Relaxed structures from a DFT study of an adlayer of atomic I on Si-terminated IrSi(011) (axes b < a < c)

They can include metastable forms and reference structures, such as a clean host or a free molecule. Learned potentials proposed many of the starting structures, and made any amorphous part.

A slab (IIr48Si48), relaxed in rev-vdW-DF2 with the first 48 atoms held:
97
Lattice="13.176 0 0 -5.5698 11.9409 0 0 0 22.5" pbc="T T F"
Si 6.923 2.416 6
Si -0.296 2.818 6
Si 2.237 5.401 6
Si 8.194 5.803 6
Si -2.449 8.386 6
Si 3.507 8.788 6
Si 6.04 11.371 6
Si -1.179 11.774 6
Ir 0.398 0.6 6.788
Ir 4.62 2.107 6.788
Ir 8.888 3.585 6.788
Ir -0.066 5.092 6.788
Ir 4.201 6.571 6.788
Ir 8.423 8.078 6.788
Ir -0.485 9.556 6.788
Ir 3.737 11.063 6.788
Ir 6.696 0.194 7.05
Ir 10.963 1.672 7.05
Ir 2.009 3.179 7.05
Ir 6.277 4.657 7.05
Ir -2.677 6.164 7.05
Ir 1.59 7.643 7.05
Ir 5.812 9.15 7.05
Ir -3.096 10.628 7.05
Si 2.703 0.961 7.837
Si 8.66 1.364 7.837
Si 11.193 3.947 7.837
Si 3.973 4.349 7.837
Si 6.506 6.932 7.837
Si -0.713 7.334 7.837
Si 1.82 9.917 7.837
Si 7.777 10.319 7.837
Si 12.434 0.724 8.916
Si 5.215 1.126 8.916
Si 7.747 3.709 8.916
Si 0.528 4.111 8.916
Si 3.061 6.694 8.916
Si 9.018 7.096 8.916
Si -1.625 9.68 8.916
Si 4.331 10.082 8.916
Ir 10.131 0.415 9.704
Ir 1.222 1.894 9.704
Ir 5.444 3.401 9.704
Ir 9.712 4.879 9.704
Ir 0.758 6.386 9.704
Ir 5.025 7.864 9.704
Ir -3.929 9.371 9.704
Ir 0.339 10.849 9.704
Ir 7.526 1.504 9.914
Ir -1.38 2.969 9.904
Ir 2.836 4.493 9.906
Ir 7.114 5.963 9.912
Ir -1.853 7.473 9.904
Ir 2.428 8.947 9.896
Ir 6.64 10.461 9.912
Ir -2.258 11.932 9.91
Si 3.515 2.275 10.742
Si -1.168 5.257 10.74
Si 4.817 5.64 10.742
Si 7.313 8.247 10.747
Si 0.136 8.617 10.736
Si -4.554 11.609 10.747
Si 9.504 2.654 10.755
Si 2.628 11.227 10.751
Si 0.115 2.163 11.882
Si 6.157 2.516 11.885
Si 8.611 5.149 11.886
Si 1.43 5.524 11.913
Si 3.929 8.141 11.878
Si -3.228 8.483 11.877
Si -0.759 11.115 11.887
Si 5.267 11.479 11.887
Ir 6.855 0.302 12.606
Ir 10.99 1.878 12.604
Ir 2.172 3.295 12.575
Ir 6.302 4.859 12.59
Ir -2.503 6.271 12.562
Ir 1.623 7.857 12.555
Ir 5.976 9.266 12.605
Ir -3.065 10.824 12.587
Ir 4.211 1.369 12.809
Ir 8.387 2.913 12.823
Ir -0.476 4.356 12.784
Ir 3.69 5.891 12.799
Ir 8.012 7.339 12.81
Ir -0.995 8.846 12.783
Ir 3.328 10.326 12.817
Ir 7.506 11.861 12.814
Si 9.11 0.668 13.414
Si 1.878 1.083 13.41
Si 4.42 3.655 13.406
Si 10.373 4.078 13.43
Si 5.671 7.048 13.416
Si 8.232 9.622 13.416
Si 0.983 10.014 13.419
Si -0.269 6.639 13.596
I 0.027 6.502 16.066

A slab (IIr48Si48), relaxed in rev-vdW-DF2 with the first 48 atoms held:
97
Lattice="13.176 0 0 -5.5698 11.9409 0 0 0 22.5" pbc="T T F"
Si 6.923 2.416 6
Si -0.296 2.818 6
Si 2.237 5.401 6
Si 8.194 5.803 6
Si -2.449 8.386 6
Si 3.507 8.788 6
Si 6.04 11.371 6
Si -1.179 11.774 6
Ir 0.398 0.6 6.788
Ir 4.62 2.107 6.788
Ir 8.888 3.585 6.788
Ir -0.066 5.092 6.788
Ir 4.201 6.571 6.788
Ir 8.423 8.078 6.788
Ir -0.485 9.556 6.788
Ir 3.737 11.063 6.788
Ir 6.696 0.194 7.05
Ir 10.963 1.672 7.05
Ir 2.009 3.179 7.05
Ir 6.277 4.657 7.05
Ir -2.677 6.164 7.05
Ir 1.59 7.643 7.05
Ir 5.812 9.15 7.05
Ir -3.096 10.628 7.05
Si 2.703 0.961 7.837
Si 8.66 1.364 7.837
Si 11.193 3.947 7.837
Si 3.973 4.349 7.837
Si 6.506 6.932 7.837
Si -0.713 7.334 7.837
Si 1.82 9.917 7.837
Si 7.777 10.319 7.837
Si 12.434 0.724 8.916
Si 5.215 1.126 8.916
Si 7.747 3.709 8.916
Si 0.528 4.111 8.916
Si 3.061 6.694 8.916
Si 9.018 7.096 8.916
Si -1.625 9.68 8.916
Si 4.331 10.082 8.916
Ir 10.131 0.415 9.704
Ir 1.222 1.894 9.704
Ir 5.444 3.401 9.704
Ir 9.712 4.879 9.704
Ir 0.758 6.386 9.704
Ir 5.025 7.864 9.704
Ir -3.929 9.371 9.704
Ir 0.339 10.849 9.704
Ir 7.521 1.503 9.906
Ir -1.374 2.977 9.896
Ir 2.838 4.491 9.912
Ir 7.115 5.962 9.91
Ir -1.846 7.475 9.915
Ir 2.424 8.94 9.903
Ir 6.639 10.464 9.907
Ir -2.259 11.933 9.912
Si 3.51 2.275 10.747
Si 9.509 2.647 10.735
Si 4.819 5.639 10.745
Si 7.318 8.246 10.741
Si 2.635 11.226 10.741
Si -4.556 11.611 10.74
Si -1.175 5.256 10.751
Si 0.132 8.624 10.753
Si 0.126 2.167 11.879
Si 6.143 2.507 11.878
Si 8.613 5.139 11.887
Si 1.462 5.504 11.887
Si 3.917 8.13 11.883
Si -3.218 8.482 11.886
Si -0.764 11.116 11.887
Si 5.231 11.491 11.914
Ir 6.868 0.295 12.563
Ir 10.996 1.884 12.552
Ir 2.173 3.291 12.605
Ir 6.307 4.848 12.583
Ir -2.519 6.267 12.605
Ir 1.616 7.844 12.599
Ir 5.974 9.261 12.574
Ir -3.073 10.825 12.587
Ir 4.207 1.364 12.809
Ir 8.377 2.87 12.78
Ir -0.476 4.352 12.816
Ir 3.702 5.886 12.811
Ir 8.012 7.334 12.806
Ir -0.987 8.878 12.819
Ir 3.326 10.323 12.785
Ir 7.491 11.858 12.796
Si 1.866 1.073 13.416
Si 4.428 3.647 13.416
Si 10.354 4.039 13.42
Si -0.264 6.634 13.413
Si 5.681 7.047 13.409
Si 8.222 9.621 13.405
Si 0.997 10.042 13.429
Si 9.101 0.667 13.596
I 9.424 0.526 16.061

A slab (IIr48Si48), relaxed in rev-vdW-DF2 with the first 48 atoms held:
97
Lattice="13.176 0 0 -5.5698 11.9409 0 0 0 22.5" pbc="T T F"
Si 6.923 2.416 6
Si -0.296 2.818 6
Si 2.237 5.401 6
Si 8.194 5.803 6
Si -2.449 8.386 6
Si 3.507 8.788 6
Si 6.04 11.371 6
Si -1.179 11.774 6
Ir 0.398 0.6 6.788
Ir 4.62 2.107 6.788
Ir 8.888 3.585 6.788
Ir -0.066 5.092 6.788
Ir 4.201 6.571 6.788
Ir 8.423 8.078 6.788
Ir -0.485 9.556 6.788
Ir 3.737 11.063 6.788
Ir 6.696 0.194 7.05
Ir 10.963 1.672 7.05
Ir 2.009 3.179 7.05
Ir 6.277 4.657 7.05
Ir -2.677 6.164 7.05
Ir 1.59 7.643 7.05
Ir 5.812 9.15 7.05
Ir -3.096 10.628 7.05
Si 2.703 0.961 7.837
Si 8.66 1.364 7.837
Si 11.193 3.947 7.837
Si 3.973 4.349 7.837
Si 6.506 6.932 7.837
Si -0.713 7.334 7.837
Si 1.82 9.917 7.837
Si 7.777 10.319 7.837
Si 12.434 0.724 8.916
Si 5.215 1.126 8.916
Si 7.747 3.709 8.916
Si 0.528 4.111 8.916
Si 3.061 6.694 8.916
Si 9.018 7.096 8.916
Si -1.625 9.68 8.916
Si 4.331 10.082 8.916
Ir 10.131 0.415 9.704
Ir 1.222 1.894 9.704
Ir 5.444 3.401 9.704
Ir 9.712 4.879 9.704
Ir 0.758 6.386 9.704
Ir 5.025 7.864 9.704
Ir -3.929 9.371 9.704
Ir 0.339 10.849 9.704
Ir -1.371 2.982 9.917
Ir 2.844 4.484 9.915
Ir 7.116 5.969 9.919
Ir -1.842 7.481 9.917
Ir 2.429 8.96 9.917
Ir 6.644 10.463 9.916
Ir -2.259 11.934 9.906
Ir 7.535 1.511 9.959
Si -4.554 11.616 10.748
Si 3.536 2.252 10.797
Si 9.533 2.657 10.756
Si -1.169 5.265 10.757
Si 4.819 5.643 10.758
Si 7.317 8.249 10.755
Si 0.144 8.619 10.75
Si 2.645 11.233 10.771
Si -0.754 11.149 11.845
Si 0.148 2.178 11.884
Si 6.159 2.567 11.869
Si 8.634 5.177 11.887
Si 1.486 5.509 11.881
Si 3.94 8.159 11.885
Si -3.211 8.503 11.883
Si 5.289 11.503 11.883
Ir 6.859 0.363 12.628
Ir 11.028 1.892 12.621
Ir 2.206 3.3 12.608
Ir 6.328 4.88 12.616
Ir -2.489 6.304 12.618
Ir 1.639 7.84 12.605
Ir 5.986 9.296 12.613
Ir -3.047 10.845 12.577
Ir 8.413 2.924 12.805
Ir -0.454 4.363 12.819
Ir 3.718 5.912 12.834
Ir 8.027 7.362 12.826
Ir -0.966 8.899 12.807
Ir 3.332 10.348 12.846
Ir 7.527 11.872 12.829
Ir 4.237 1.4 12.984
Si 9.171 0.685 13.434
Si 1.889 1.097 13.434
Si 4.44 3.712 13.448
Si 10.383 4.087 13.419
Si -0.238 6.648 13.422
Si 5.695 7.079 13.419
Si 8.249 9.642 13.433
Si 1.023 10.014 13.409
I 5.673 0.395 15.187

A slab (I4Ir48Si48), relaxed in rev-vdW-DF2 with the first 48 atoms held:
100
Lattice="13.176 0 0 -5.5698 11.9409 0 0 0 22.5" pbc="T T F"
Si 6.923 2.416 6
Si -0.296 2.818 6
Si 2.237 5.401 6
Si 8.194 5.803 6
Si -2.449 8.386 6
Si 3.507 8.788 6
Si 6.04 11.371 6
Si -1.179 11.774 6
Ir 0.398 0.6 6.788
Ir 4.62 2.107 6.788
Ir 8.888 3.585 6.788
Ir -0.066 5.092 6.788
Ir 4.201 6.571 6.788
Ir 8.423 8.078 6.788
Ir -0.485 9.556 6.788
Ir 3.737 11.063 6.788
Ir 6.696 0.194 7.05
Ir 10.963 1.672 7.05
Ir 2.009 3.179 7.05
Ir 6.277 4.657 7.05
Ir -2.677 6.164 7.05
Ir 1.59 7.643 7.05
Ir 5.812 9.15 7.05
Ir -3.096 10.628 7.05
Si 2.703 0.961 7.837
Si 8.66 1.364 7.837
Si 11.193 3.947 7.837
Si 3.973 4.349 7.837
Si 6.506 6.932 7.837
Si -0.713 7.334 7.837
Si 1.82 9.917 7.837
Si 7.777 10.319 7.837
Si 12.434 0.724 8.916
Si 5.215 1.126 8.916
Si 7.747 3.709 8.916
Si 0.528 4.111 8.916
Si 3.061 6.694 8.916
Si 9.018 7.096 8.916
Si -1.625 9.68 8.916
Si 4.331 10.082 8.916
Ir 10.131 0.415 9.704
Ir 1.222 1.894 9.704
Ir 5.444 3.401 9.704
Ir 9.712 4.879 9.704
Ir 0.758 6.386 9.704
Ir 5.025 7.864 9.704
Ir -3.929 9.371 9.704
Ir 0.339 10.849 9.704
Ir -1.364 2.978 9.892
Ir 2.834 4.478 9.896
Ir 7.116 5.964 9.913
Ir -1.843 7.481 9.916
Ir 2.429 8.95 9.902
Ir 6.633 10.459 9.884
Ir -2.259 11.934 9.91
Ir 7.53 1.508 9.958
Si 9.543 2.646 10.732
Si -1.171 5.258 10.747
Si 4.816 5.639 10.745
Si 7.311 8.249 10.734
Si 0.144 8.614 10.741
Si -4.556 11.606 10.742
Si 3.52 2.255 10.785
Si 2.649 11.225 10.758
Si -0.781 11.121 11.844
Si 0.185 2.137 11.913
Si 6.133 2.536 11.869
Si 8.617 5.148 11.887
Si 1.476 5.486 11.879
Si 3.957 8.114 11.918
Si -3.227 8.491 11.892
Si 5.246 11.501 11.908
Ir 5.985 9.283 12.539
Ir 6.853 0.334 12.594
Ir 11.027 1.892 12.554
Ir 2.212 3.289 12.585
Ir 6.306 4.854 12.574
Ir -2.507 6.277 12.594
Ir 1.627 7.819 12.581
Ir -3.078 10.829 12.577
Ir 8.396 2.878 12.756
Ir -0.463 4.334 12.8
Ir 3.714 5.89 12.788
Ir 7.99 7.325 12.781
Ir -0.977 8.877 12.794
Ir 3.321 10.318 12.798
Ir 7.505 11.857 12.776
Ir 4.199 1.353 12.936
Si 4.427 3.682 13.45
Si 10.363 4.05 13.406
Si -0.252 6.62 13.404
Si 8.215 9.617 13.424
Si 1.015 9.997 13.4
Si 9.161 0.669 13.579
Si 1.861 1.078 13.635
Si 5.686 7.055 13.59
I 5.642 0.348 15.114
I 9.606 0.506 16.027
I 1.359 1.307 16.068
I 5.432 7.312 16.05

A slab (I4Ir48Si48), relaxed in rev-vdW-DF2 with the first 48 atoms held:
100
Lattice="13.176 0 0 -5.5698 11.9409 0 0 0 22.5" pbc="T T F"
Si 6.923 2.416 6
Si -0.296 2.818 6
Si 2.237 5.401 6
Si 8.194 5.803 6
Si -2.449 8.386 6
Si 3.507 8.788 6
Si 6.04 11.371 6
Si -1.179 11.774 6
Ir 0.398 0.6 6.788
Ir 4.62 2.107 6.788
Ir 8.888 3.585 6.788
Ir -0.066 5.092 6.788
Ir 4.201 6.571 6.788
Ir 8.423 8.078 6.788
Ir -0.485 9.556 6.788
Ir 3.737 11.063 6.788
Ir 6.696 0.194 7.05
Ir 10.963 1.672 7.05
Ir 2.009 3.179 7.05
Ir 6.277 4.657 7.05
Ir -2.677 6.164 7.05
Ir 1.59 7.643 7.05
Ir 5.812 9.15 7.05
Ir -3.096 10.628 7.05
Si 2.703 0.961 7.837
Si 8.66 1.364 7.837
Si 11.193 3.947 7.837
Si 3.973 4.349 7.837
Si 6.506 6.932 7.837
Si -0.713 7.334 7.837
Si 1.82 9.917 7.837
Si 7.777 10.319 7.837
Si 12.434 0.724 8.916
Si 5.215 1.126 8.916
Si 7.747 3.709 8.916
Si 0.528 4.111 8.916
Si 3.061 6.694 8.916
Si 9.018 7.096 8.916
Si -1.625 9.68 8.916
Si 4.331 10.082 8.916
Ir 10.131 0.415 9.704
Ir 1.222 1.894 9.704
Ir 5.444 3.401 9.704
Ir 9.712 4.879 9.704
Ir 0.758 6.386 9.704
Ir 5.025 7.864 9.704
Ir -3.929 9.371 9.704
Ir 0.339 10.849 9.704
Ir 7.519 1.503 9.893
Ir -1.373 2.975 9.905
Ir 2.834 4.495 9.894
Ir 7.12 5.966 9.912
Ir -1.845 7.478 9.898
Ir 2.422 8.944 9.914
Ir 6.642 10.458 9.905
Ir -2.255 11.937 9.955
Si 3.501 2.295 10.726
Si 9.506 2.653 10.736
Si -1.178 5.255 10.731
Si 4.825 5.634 10.743
Si 7.305 8.245 10.736
Si 2.623 11.231 10.734
Si 0.112 8.632 10.784
Si -4.562 11.62 10.755
Si -3.222 8.468 11.836
Si 0.145 2.122 11.909
Si 6.155 2.512 11.885
Si 8.64 5.106 11.914
Si 1.45 5.505 11.882
Si 3.903 8.107 11.88
Si -0.706 11.07 11.896
Si 5.271 11.453 11.891
Ir 2.177 3.3 12.541
Ir -2.497 6.271 12.538
Ir 6.867 0.3 12.558
Ir 10.992 1.849 12.55
Ir 6.306 4.841 12.594
Ir 1.586 7.838 12.578
Ir 5.957 9.233 12.583
Ir -3.034 10.813 12.582
Ir 4.19 1.334 12.743
Ir 8.399 2.886 12.782
Ir -0.497 4.313 12.774
Ir 3.689 5.869 12.798
Ir 8.016 7.317 12.775
Ir 3.308 10.293 12.769
Ir 7.515 11.826 12.801
Ir -0.986 8.867 12.932
Si 9.11 0.644 13.411
Si 4.417 3.611 13.405
Si -0.27 6.6 13.434
Si 5.669 7.027 13.403
Si 8.193 9.593 13.417
Si 1.871 1.101 13.578
Si 10.377 4.038 13.588
Si 1.039 10.026 13.64
I -2.581 9.695 15.101
I 1.556 1.434 16.029
I 10.194 4.291 16.056
I 1.259 10.241 16.122

A slab (I4Ir48Si48), relaxed in rev-vdW-DF2 with the first 48 atoms held:
100
Lattice="13.176 0 0 -5.5698 11.9409 0 0 0 22.5" pbc="T T F"
Si 6.923 2.416 6
Si -0.296 2.818 6
Si 2.237 5.401 6
Si 8.194 5.803 6
Si -2.449 8.386 6
Si 3.507 8.788 6
Si 6.04 11.371 6
Si -1.179 11.774 6
Ir 0.398 0.6 6.788
Ir 4.62 2.107 6.788
Ir 8.888 3.585 6.788
Ir -0.066 5.092 6.788
Ir 4.201 6.571 6.788
Ir 8.423 8.078 6.788
Ir -0.485 9.556 6.788
Ir 3.737 11.063 6.788
Ir 6.696 0.194 7.05
Ir 10.963 1.672 7.05
Ir 2.009 3.179 7.05
Ir 6.277 4.657 7.05
Ir -2.677 6.164 7.05
Ir 1.59 7.643 7.05
Ir 5.812 9.15 7.05
Ir -3.096 10.628 7.05
Si 2.703 0.961 7.837
Si 8.66 1.364 7.837
Si 11.193 3.947 7.837
Si 3.973 4.349 7.837
Si 6.506 6.932 7.837
Si -0.713 7.334 7.837
Si 1.82 9.917 7.837
Si 7.777 10.319 7.837
Si 12.434 0.724 8.916
Si 5.215 1.126 8.916
Si 7.747 3.709 8.916
Si 0.528 4.111 8.916
Si 3.061 6.694 8.916
Si 9.018 7.096 8.916
Si -1.625 9.68 8.916
Si 4.331 10.082 8.916
Ir 10.131 0.415 9.704
Ir 1.222 1.894 9.704
Ir 5.444 3.401 9.704
Ir 9.712 4.879 9.704
Ir 0.758 6.386 9.704
Ir 5.025 7.864 9.704
Ir -3.929 9.371 9.704
Ir 0.339 10.849 9.704
Ir 7.514 1.504 9.882
Ir -1.376 2.974 9.909
Ir 2.833 4.488 9.901
Ir 7.118 5.954 9.894
Ir -1.856 7.472 9.888
Ir 2.431 8.942 9.903
Ir 6.64 10.464 9.896
Ir -2.259 11.925 9.901
Si 3.518 2.269 10.731
Si 9.503 2.65 10.738
Si -1.183 5.259 10.736
Si 4.83 5.624 10.741
Si 7.312 8.241 10.724
Si 0.131 8.622 10.737
Si 2.625 11.23 10.722
Si -4.55 11.602 10.752
Si 0.108 2.14 11.888
Si 6.113 2.532 11.913
Si 8.64 5.107 11.913
Si 1.453 5.477 11.887
Si 3.946 8.083 11.915
Si -3.226 8.48 11.886
Si -0.738 11.078 11.921
Si 5.266 11.471 11.887
Ir 6.873 0.303 12.524
Ir 2.178 3.266 12.544
Ir -2.507 6.275 12.549
Ir 1.612 7.817 12.543
Ir 5.979 9.258 12.529
Ir 10.969 1.861 12.575
Ir 6.304 4.865 12.554
Ir -3.071 10.808 12.594
Ir 4.21 1.342 12.758
Ir 8.374 2.89 12.767
Ir -0.504 4.321 12.778
Ir 3.697 5.845 12.765
Ir 7.989 7.302 12.761
Ir -0.978 8.857 12.78
Ir 3.309 10.283 12.755
Ir 7.503 11.847 12.816
Si 9.093 0.637 13.413
Si 1.883 1.072 13.413
Si -0.269 6.612 13.418
Si 8.212 9.582 13.405
Si 4.419 3.632 13.591
Si 10.355 4.045 13.596
Si 5.675 7.02 13.584
Si 1.007 10.011 13.579
I 4.729 3.285 16.029
I 10.074 4.283 16.05
I 5.452 7.461 16.016
I 0.825 10.243 16.042

A slab (I6Ir48Si48), relaxed in rev-vdW-DF2 with the first 48 atoms held:
102
Lattice="13.176 0 0 -5.5698 11.9409 0 0 0 22.5" pbc="T T F"
Si 6.923 2.416 6
Si -0.296 2.818 6
Si 2.237 5.401 6
Si 8.194 5.803 6
Si -2.449 8.386 6
Si 3.507 8.788 6
Si 6.04 11.371 6
Si -1.179 11.774 6
Ir 0.398 0.6 6.788
Ir 4.62 2.107 6.788
Ir 8.888 3.585 6.788
Ir -0.066 5.092 6.788
Ir 4.201 6.571 6.788
Ir 8.423 8.078 6.788
Ir -0.485 9.556 6.788
Ir 3.737 11.063 6.788
Ir 6.696 0.194 7.05
Ir 10.963 1.672 7.05
Ir 2.009 3.179 7.05
Ir 6.277 4.657 7.05
Ir -2.677 6.164 7.05
Ir 1.59 7.643 7.05
Ir 5.812 9.15 7.05
Ir -3.096 10.628 7.05
Si 2.703 0.961 7.837
Si 8.66 1.364 7.837
Si 11.193 3.947 7.837
Si 3.973 4.349 7.837
Si 6.506 6.932 7.837
Si -0.713 7.334 7.837
Si 1.82 9.917 7.837
Si 7.777 10.319 7.837
Si 12.434 0.724 8.916
Si 5.215 1.126 8.916
Si 7.747 3.709 8.916
Si 0.528 4.111 8.916
Si 3.061 6.694 8.916
Si 9.018 7.096 8.916
Si -1.625 9.68 8.916
Si 4.331 10.082 8.916
Ir 10.131 0.415 9.704
Ir 1.222 1.894 9.704
Ir 5.444 3.401 9.704
Ir 9.712 4.879 9.704
Ir 0.758 6.386 9.704
Ir 5.025 7.864 9.704
Ir -3.929 9.371 9.704
Ir 0.339 10.849 9.704
Ir 7.525 1.512 9.895
Ir -1.377 2.975 9.911
Ir 2.85 4.498 9.899
Ir -1.845 7.478 9.895
Ir 6.635 10.465 9.891
Ir -2.253 11.934 9.907
Ir 7.111 5.967 9.966
Ir 2.431 8.952 9.961
Si 3.495 2.272 10.723
Si -1.189 5.26 10.72
Si 7.302 8.27 10.727
Si 2.614 11.252 10.729
Si -4.547 11.607 10.735
Si 9.487 2.663 10.78
Si 4.787 5.664 10.805
Si 0.128 8.633 10.756
Si 6.13 2.505 11.836
Si 1.466 5.482 11.838
Si 0.127 2.104 11.902
Si 8.641 5.094 11.893
Si 3.977 8.093 11.9
Si -3.212 8.471 11.887
Si -0.735 11.07 11.907
Si 5.258 11.475 11.884
Ir 6.862 0.319 12.54
Ir 2.16 3.275 12.52
Ir -2.528 6.248 12.542
Ir 10.963 1.871 12.564
Ir 6.309 4.838 12.589
Ir 1.662 7.809 12.594
Ir 5.982 9.272 12.556
Ir -3.064 10.801 12.555
Ir -0.494 4.311 12.738
Ir 7.992 7.301 12.733
Ir 4.18 1.328 12.756
Ir -0.965 8.832 12.805
Ir 3.301 10.296 12.751
Ir 7.504 11.835 12.771
Ir 8.372 2.898 12.916
Ir 3.716 5.861 12.96
Si 9.108 0.634 13.423
Si 4.367 3.595 13.439
Si -0.311 6.584 13.411
Si 8.234 9.587 13.408
Si 1.872 1.05 13.582
Si 10.405 4.048 13.631
Si 5.718 7.084 13.632
Si 0.986 10.051 13.582
I 6.763 3.687 15.109
I 2.108 6.683 15.108
I 0.708 10.425 16.032
I 1.734 1.298 16.051
I 10.695 4.187 16.109
I 5.881 7.497 16.101

A slab (I6Ir48Si48), relaxed in rev-vdW-DF2 with the first 48 atoms held:
102
Lattice="13.176 0 0 -5.5698 11.9409 0 0 0 22.5" pbc="T T F"
Si 6.923 2.416 6
Si -0.296 2.818 6
Si 2.237 5.401 6
Si 8.194 5.803 6
Si -2.449 8.386 6
Si 3.507 8.788 6
Si 6.04 11.371 6
Si -1.179 11.774 6
Ir 0.398 0.6 6.788
Ir 4.62 2.107 6.788
Ir 8.888 3.585 6.788
Ir -0.066 5.092 6.788
Ir 4.201 6.571 6.788
Ir 8.423 8.078 6.788
Ir -0.485 9.556 6.788
Ir 3.737 11.063 6.788
Ir 6.696 0.194 7.05
Ir 10.963 1.672 7.05
Ir 2.009 3.179 7.05
Ir 6.277 4.657 7.05
Ir -2.677 6.164 7.05
Ir 1.59 7.643 7.05
Ir 5.812 9.15 7.05
Ir -3.096 10.628 7.05
Si 2.703 0.961 7.837
Si 8.66 1.364 7.837
Si 11.193 3.947 7.837
Si 3.973 4.349 7.837
Si 6.506 6.932 7.837
Si -0.713 7.334 7.837
Si 1.82 9.917 7.837
Si 7.777 10.319 7.837
Si 12.434 0.724 8.916
Si 5.215 1.126 8.916
Si 7.747 3.709 8.916
Si 0.528 4.111 8.916
Si 3.061 6.694 8.916
Si 9.018 7.096 8.916
Si -1.625 9.68 8.916
Si 4.331 10.082 8.916
Ir 10.131 0.415 9.704
Ir 1.222 1.894 9.704
Ir 5.444 3.401 9.704
Ir 9.712 4.879 9.704
Ir 0.758 6.386 9.704
Ir 5.025 7.864 9.704
Ir -3.929 9.371 9.704
Ir 0.339 10.849 9.704
Ir 3.318 0.002 9.897
Ir 7.533 1.506 9.915
Ir -1.373 3 9.922
Ir 7.122 5.983 9.902
Ir 2.437 8.955 9.897
Ir 2.849 4.501 9.963
Ir -1.841 7.478 9.974
Ir 6.655 10.463 9.972
Si 9.509 2.65 10.742
Si 4.857 5.626 10.738
Si 0.17 8.621 10.728
Si -4.511 11.595 10.748
Si 3.533 2.277 10.767
Si -1.139 5.254 10.816
Si 7.357 8.232 10.823
Si 2.643 11.218 10.794
Si 0.127 2.193 11.846
Si 8.638 5.173 11.841
Si 3.962 8.168 11.844
Si 6.131 2.543 11.909
Si 1.429 5.564 11.893
Si -3.254 8.539 11.898
Si -0.735 11.154 11.882
Si 5.262 11.496 11.864
Ir 6.875 0.332 12.616
Ir 11.008 1.872 12.581
Ir 2.164 3.357 12.608
Ir 6.344 4.878 12.552
Ir -2.507 6.33 12.627
Ir 1.669 7.877 12.559
Ir 5.999 9.307 12.639
Ir -3.027 10.84 12.581
Ir -0.969 8.867 12.747
Ir 4.201 1.393 12.821
Ir 8.398 2.921 12.798
Ir 3.717 5.892 12.76
Ir 7.523 11.863 12.764
Ir -0.481 4.391 12.967
Ir 8.026 7.363 12.967
Ir 3.344 10.344 12.96
Si 9.118 0.716 13.441
Si 1.889 1.061 13.413
Si 10.371 4.055 13.44
Si 5.691 7.016 13.424
Si 0.98 10.051 13.414
Si 4.477 3.68 13.584
Si -0.213 6.721 13.636
Si 8.288 9.691 13.653
I 0.967 3.294 15.122
I 9.447 6.239 15.149
I 4.76 9.281 15.159
I 4.902 3.631 16.049
I 0.171 7.07 16.098
I -4.567 10.006 16.127

A slab (I6Ir48Si48), relaxed in rev-vdW-DF2 with the first 48 atoms held:
102
Lattice="13.176 0 0 -5.5698 11.9409 0 0 0 22.5" pbc="T T F"
Si 6.923 2.416 6
Si -0.296 2.818 6
Si 2.237 5.401 6
Si 8.194 5.803 6
Si -2.449 8.386 6
Si 3.507 8.788 6
Si 6.04 11.371 6
Si -1.179 11.774 6
Ir 0.398 0.6 6.788
Ir 4.62 2.107 6.788
Ir 8.888 3.585 6.788
Ir -0.066 5.092 6.788
Ir 4.201 6.571 6.788
Ir 8.423 8.078 6.788
Ir -0.485 9.556 6.788
Ir 3.737 11.063 6.788
Ir 6.696 0.194 7.05
Ir 10.963 1.672 7.05
Ir 2.009 3.179 7.05
Ir 6.277 4.657 7.05
Ir -2.677 6.164 7.05
Ir 1.59 7.643 7.05
Ir 5.812 9.15 7.05
Ir -3.096 10.628 7.05
Si 2.703 0.961 7.837
Si 8.66 1.364 7.837
Si 11.193 3.947 7.837
Si 3.973 4.349 7.837
Si 6.506 6.932 7.837
Si -0.713 7.334 7.837
Si 1.82 9.917 7.837
Si 7.777 10.319 7.837
Si 12.434 0.724 8.916
Si 5.215 1.126 8.916
Si 7.747 3.709 8.916
Si 0.528 4.111 8.916
Si 3.061 6.694 8.916
Si 9.018 7.096 8.916
Si -1.625 9.68 8.916
Si 4.331 10.082 8.916
Ir 10.131 0.415 9.704
Ir 1.222 1.894 9.704
Ir 5.444 3.401 9.704
Ir 9.712 4.879 9.704
Ir 0.758 6.386 9.704
Ir 5.025 7.864 9.704
Ir -3.929 9.371 9.704
Ir 0.339 10.849 9.704
Ir 7.518 1.502 9.886
Ir -1.372 2.974 9.905
Ir 2.827 4.5 9.881
Ir 7.118 5.956 9.901
Ir -1.847 7.478 9.897
Ir 2.422 8.94 9.91
Ir 6.641 10.455 9.885
Ir 3.34 0.026 10.043
Si 3.494 2.334 10.728
Si 9.507 2.648 10.723
Si -1.18 5.253 10.724
Si 4.822 5.632 10.739
Si 7.298 8.238 10.714
Si 2.632 11.224 10.717
Si 0.109 8.621 10.771
Si -4.563 11.611 10.754
Si -3.247 8.434 11.843
Si 0.13 2.084 11.909
Si 6.099 2.477 11.863
Si 8.614 5.064 11.903
Si 1.429 5.452 11.881
Si 3.913 8.049 11.906
Si -0.731 10.997 11.906
Si 5.257 11.425 11.882
Ir 6.857 0.245 12.509
Ir 10.964 1.821 12.535
Ir 2.175 3.258 12.537
Ir 6.275 4.82 12.547
Ir -2.522 6.235 12.521
Ir 1.57 7.793 12.54
Ir 5.944 9.204 12.514
Ir -3.071 10.738 12.612
Ir 4.159 1.227 12.717
Ir 8.356 2.844 12.747
Ir 7.968 7.256 12.732
Ir 3.298 10.246 12.741
Ir -0.523 4.269 12.758
Ir 3.668 5.842 12.768
Ir 7.493 11.788 12.782
Ir -0.993 8.822 12.934
Si 9.09 0.603 13.392
Si -0.289 6.552 13.423
Si 8.143 9.528 13.399
Si 4.386 3.619 13.463
Si 1.834 1.069 13.579
Si 10.338 4.002 13.575
Si 5.654 6.991 13.58
Si 1.046 9.966 13.626
I -2.568 9.646 15.108
I 5.042 1.929 15.356
I 1.142 1.266 15.977
I 10.104 4.245 16.035
I 5.585 7.11 16.061
I 1.335 10.132 16.108
